Relaxed surfaces of Y2O3 (Ia-3)

Miller indices refer to the conventional cell with roughly a = 10.6 Å. A slab's termination, or an adsorbate's site, needn't be the most stable one. Unless it was free, the lattice is the bulk crystal's, which may come from another functional.

A (111) slab (96 O and 64 Y atoms), relaxed in r2SCAN:
160
Lattice="15.0054 0 0 7.5027 12.995 0 0 0 26.6001" pbc="T T F"
O 15.032 2.1 7.73
O 9.308 11.922 7.73
O 20.676 11.968 7.73
O 3.829 1.948 8.051
O 11.403 2.342 8.051
O 7.275 8.705 8.051
O 7.312 2.228 8.179
O 9.419 5.219 8.179
O 12.978 5.209 8.221
O 5.776 5.548 8.179
O 19.01 8.635 8.221
O 13.028 12.146 8.221
Y 0 0 8.468
Y 9.389 3.006 8.537
Y 5.411 3.361 8.537
Y 7.708 6.628 8.537
Y 11.6 0.191 8.63
Y 1.868 2.853 8.63
Y 9.04 9.951 8.63
Y 7.401 0.08 8.791
Y 13.377 3.109 8.779
Y 11.235 6.369 8.791
Y 3.872 6.545 8.791
Y 20.63 10.03 8.779
Y 11.009 12.851 8.779
Y 14.687 6.312 9.044
Y 17.201 9.563 9.044
Y 13.129 10.115 9.044
O 16.672 7.336 9.157
O 13.022 7.883 9.157
O 15.322 10.771 9.157
O 9.488 0.758 9.383
O 3.416 4.399 9.383
O 9.605 7.837 9.383
O 15.362 4.266 9.574
O 11.019 10.554 9.574
O 18.636 11.171 9.574
O 1.702 1.037 9.78
O 13.256 0.956 9.78
O 7.549 11.003 9.78
O 5.782 3.253 10.708
O 9.298 3.381 10.708
O 7.429 6.362 10.708
O 7.172 0.075 10.968
O 11.354 6.174 10.968
O 3.982 6.746 10.968
O 12.982 3.53 11.108
O 20.463 9.478 11.108
O 11.571 12.983 11.108
O 14.723 6.551 11.232
O 16.976 9.475 11.232
O 13.318 9.964 11.232
Y 9.146 1.216 11.557
Y 3.983 4.467 11.557
Y 9.379 7.312 11.557
Y 16.865 7.252 11.591
Y 12.853 7.759 11.591
Y 15.298 10.979 11.591
Y 7.503 4.332 11.764
Y 14.985 4.283 11.781
Y 18.809 10.835 11.781
Y 11.223 10.871 11.781
Y 2.111 0.909 11.942
Y 13.162 1.373 11.942
Y 7.235 10.712 11.942
Y 5.586 1.361 11.958
Y 11.034 4.157 11.958
Y 5.888 7.477 11.958
O 15.259 2.126 12.316
O 9.217 11.712 12.316
O 20.54 12.152 12.316
O 17.028 5.143 12.447
O 10.945 8.672 12.447
O 17.043 12.176 12.447
O 11.02 1.926 12.547
O 3.661 2.489 12.547
O 7.828 8.58 12.547
O 7.574 2.308 12.826
O 5.715 5.281 12.826
O 9.219 5.405 12.826
O 13.289 7.59 13.775
O 16.793 7.714 13.775
O 14.934 10.687 13.775
O 14.68 4.415 14.053
O 18.847 10.506 14.053
O 11.489 11.069 14.053
O 5.465 0.819 14.154
O 11.563 4.323 14.154
O 5.48 7.852 14.154
O 1.968 0.844 14.284
O 13.291 1.283 14.284
O 7.249 10.869 14.284
Y 16.62 5.518 14.642
Y 11.474 8.838 14.642
Y 16.922 11.634 14.642
Y 15.273 2.283 14.658
Y 9.346 11.622 14.658
Y 20.397 12.086 14.658
Y 11.286 2.124 14.819
Y 3.699 2.16 14.819
Y 7.523 8.712 14.819
Y 15.005 8.663 14.836
Y 7.21 2.016 15.009
Y 9.655 5.236 15.009
Y 5.643 5.743 15.009
Y 13.129 5.683 15.043
Y 18.525 8.528 15.043
Y 13.362 11.779 15.043
O 9.19 3.031 15.368
O 5.533 3.52 15.368
O 7.785 6.444 15.368
O 10.937 0.012 15.492
O 2.045 3.517 15.492
O 9.526 9.465 15.492
O 18.526 6.249 15.633
O 11.154 6.821 15.633
O 15.336 12.92 15.633
O 15.079 6.633 15.892
O 13.21 9.614 15.892
O 16.727 9.742 15.892
O 14.959 1.993 16.82
O 9.252 12.039 16.82
O 20.806 11.958 16.82
O 3.872 1.824 17.026
O 11.489 2.441 17.026
O 7.147 8.729 17.026
O 12.903 5.158 17.217
O 19.093 8.596 17.217
O 13.02 12.237 17.217
O 7.186 2.224 17.443
O 9.486 5.112 17.443
O 5.836 5.659 17.443
Y 9.379 2.88 17.556
Y 5.307 3.432 17.556
Y 7.821 6.683 17.556
Y 11.499 0.144 17.821
Y 1.878 2.965 17.821
Y 18.636 6.45 17.809
Y 11.273 6.626 17.809
Y 9.131 9.886 17.821
Y 15.107 12.915 17.809
Y 13.468 3.044 17.97
Y 20.641 10.142 17.97
Y 10.908 12.804 17.97
Y 0 0 18.132
Y 14.8 6.367 18.063
Y 17.097 9.634 18.063
Y 13.119 9.989 18.063
O 9.48 0.849 18.38
O 3.498 4.36 18.38
O 16.732 7.447 18.421
O 9.53 7.786 18.38
O 13.089 7.776 18.421
O 15.196 10.767 18.421
O 15.233 4.29 18.549
O 11.105 10.653 18.549
O 18.679 11.047 18.549
O 1.832 1.027 18.87
O 13.2 1.073 18.87
O 7.476 10.895 18.87
